Relaxed structures: TaW4Ge2Si8

The amount of Ga in TaW4Ge2Si8 was varied, by putting it in place of one Ge atom in cells of 60 and 30 atoms. In each cell the atoms and the lattice relaxed.

Ga substituting for Ge in TaW4Ge2Si8 (I4/mmm), 12.5% Ga, relaxed in r2SCAN:
60
Lattice="-6.4735 0.0001 0.0002 -0.0001 6.4735 -0.0002 1.619 1.619 -19.9334" pbc="T T T"
Ta -4.838 1.636 -19.914
Ta -1.634 1.636 -19.914
Ta -4.838 4.839 -19.914
Ta -1.634 4.839 -19.914
Ge -3.237 3.237 -18.499
Ge 0 3.237 -18.498
Ge -3.237 6.474 -18.498
Ge 0 6.474 -18.543
Si -4.856 1.617 -17.105
Si -1.617 1.617 -17.105
Si -4.856 4.857 -17.105
Si -1.617 4.857 -17.105
W -3.236 3.237 -15.801
W 0 3.237 -15.8
W -3.236 6.474 -15.8
W 0 6.474 -15.809
Si -4.854 1.62 -14.526
Si -1.619 1.62 -14.526
Si -4.854 4.854 -14.526
Si -1.619 4.854 -14.526
Si -3.236 3.237 -13.206
Si 0 3.237 -13.205
Si -3.236 6.474 -13.205
Si 0 6.474 -13.207
W -4.855 1.619 -11.914
W -1.618 1.618 -11.914
W -4.855 4.856 -11.914
W -1.618 4.856 -11.915
Si -3.236 3.237 -10.63
Si 0 3.237 -10.63
Si -3.236 6.474 -10.63
Si 0 6.474 -10.631
Si -4.855 1.619 -9.305
Si -1.618 1.619 -9.305
Si -4.855 4.856 -9.305
Si -1.618 4.856 -9.305
W -3.237 3.237 -8.022
W 0 3.237 -8.022
W -3.237 6.474 -8.022
W 0 6.474 -8.022
Si -4.855 1.619 -6.728
Si -1.618 1.619 -6.729
Si -4.855 4.855 -6.729
Si -1.618 4.855 -6.731
Si -3.239 3.235 -5.407
Si 0.003 3.235 -5.407
Si -3.239 6.476 -5.407
Si 0.003 6.476 -5.407
W -4.855 1.619 -4.127
W -1.618 1.619 -4.131
W -4.855 4.856 -4.131
W -1.618 4.855 -4.143
Si -3.224 3.25 -2.825
Si -0.012 3.25 -2.825
Si -3.224 6.461 -2.825
Si -0.012 6.461 -2.825
Ga -1.618 4.856 -1.459
Ge -4.855 1.619 -1.44
Ge -1.618 1.619 -1.428
Ge -4.855 4.856 -1.428

Ga substituting for Ge in TaW4Ge2Si8 (I4/mmm), 12.5% Ga, relaxed in PBEsol:
60
Lattice="-6.452 0.0001 0.0002 -0.0001 6.452 -0.0002 1.6136 1.6136 -19.9416" pbc="T T T"
Ta -4.823 1.629 -19.923
Ta -1.628 1.629 -19.923
Ta -4.823 4.824 -19.923
Ta -1.628 4.824 -19.923
Ge 0 6.452 -18.558
Ge -3.226 3.226 -18.512
Ge 0 3.226 -18.512
Ge -3.226 6.452 -18.512
Si -4.841 1.611 -17.125
Si -1.61 1.611 -17.126
Si -4.841 4.842 -17.126
Si -1.611 4.842 -17.126
W -3.226 3.226 -15.814
W 0 3.226 -15.812
W -3.226 6.452 -15.812
W 0 6.452 -15.82
Si -4.838 1.614 -14.536
Si -1.614 1.614 -14.536
Si -4.838 4.838 -14.536
Si -1.614 4.838 -14.536
Si -3.226 3.226 -13.218
Si 0 3.226 -13.218
Si -3.226 6.452 -13.218
Si 0 6.452 -13.22
W -4.839 1.613 -11.921
W -1.612 1.613 -11.921
W -4.839 4.84 -11.921
W -1.613 4.84 -11.921
Si -3.226 3.226 -10.632
Si 0 3.226 -10.632
Si -3.226 6.452 -10.632
Si 0 6.452 -10.632
Si -4.839 1.613 -9.311
Si -1.613 1.613 -9.311
Si -4.839 4.839 -9.311
Si -1.613 4.839 -9.311
W -3.226 3.226 -8.023
W 0 3.226 -8.023
W -3.226 6.453 -8.023
W 0 6.452 -8.023
Si -4.839 1.613 -6.723
Si -1.613 1.613 -6.724
Si -4.839 4.839 -6.724
Si -1.613 4.839 -6.726
Si -3.228 3.224 -5.405
Si 0.003 3.224 -5.405
Si -3.228 6.455 -5.405
Si 0.003 6.455 -5.405
W -4.839 1.613 -4.124
W -1.613 1.613 -4.127
W -4.839 4.839 -4.127
W -1.613 4.839 -4.139
Si -3.214 3.238 -2.812
Si -0.012 3.238 -2.812
Si -3.214 6.44 -2.812
Si -0.012 6.44 -2.812
Ga -1.613 4.839 -1.452
Ge -4.839 1.613 -1.433
Ge -1.613 1.613 -1.422
Ge -4.839 4.839 -1.422

Ga substituting for Ge in TaW4Ge2Si8 (I4/mmm), 25% Ga, relaxed in r2SCAN:
30
Lattice="-3.2336 3.2336 0 -3.2341 -3.2341 0 1.6171 1.6171 19.9728" pbc="T T T"
Ta -3.234 0 0.039
Ta 0 0 0.039
Ge -1.617 -1.617 1.413
Ge -1.617 1.617 1.454
Si -3.234 0 2.835
Si 0 0 2.835
W -1.617 -1.617 4.142
W -1.617 1.617 4.151
Si -3.234 0 5.422
Si 0 0 5.422
Si -1.617 -1.617 6.742
Si -1.617 1.617 6.744
W -3.234 0 8.035
W 0 0 8.035
Si -1.617 -1.617 9.322
Si -1.617 1.617 9.322
Si -3.234 0 10.649
Si 0 0 10.649
W -1.617 -1.617 11.929
W -1.617 1.617 11.929
Si -3.234 0 13.229
Si 0 0 13.227
Si -1.617 -1.617 14.551
Si -1.617 1.617 14.551
W -3.234 0 15.824
W 0 0 15.815
Si -1.617 -1.617 17.142
Si -1.617 1.617 17.142
Ge -3.234 0 18.54
Ga 0 0 18.492

Ga substituting for Ge in TaW4Ge2Si8 (I4/mmm), 25% Ga, relaxed in PBEsol:
30
Lattice="-3.2234 3.2234 0 -3.2233 -3.2233 0 1.6116 1.6116 19.9798" pbc="T T T"
Ta -3.223 0 0.037
Ta 0 0 0.037
Ge -1.612 -1.612 1.407
Ge -1.612 1.612 1.446
Si -3.223 0 2.823
Si 0 0 2.822
W -1.612 -1.612 4.138
W -1.612 1.612 4.146
Si -3.223 0 5.42
Si 0 0 5.42
Si -1.612 -1.612 6.738
Si -1.612 1.612 6.739
W -3.223 0 8.036
W 0 0 8.036
Si -1.612 -1.612 9.327
Si -1.612 1.612 9.327
Si -3.223 0 10.65
Si 0 0 10.65
W -1.612 -1.612 11.935
W -1.612 1.612 11.935
Si -3.223 0 13.24
Si 0 0 13.238
Si -1.612 -1.612 14.561
Si -1.612 1.612 14.561
W -3.223 0 15.835
W 0 0 15.826
Si -1.612 -1.612 17.162
Si -1.612 1.612 17.162
Ga 0 0 18.507
Ge -3.223 0 18.553
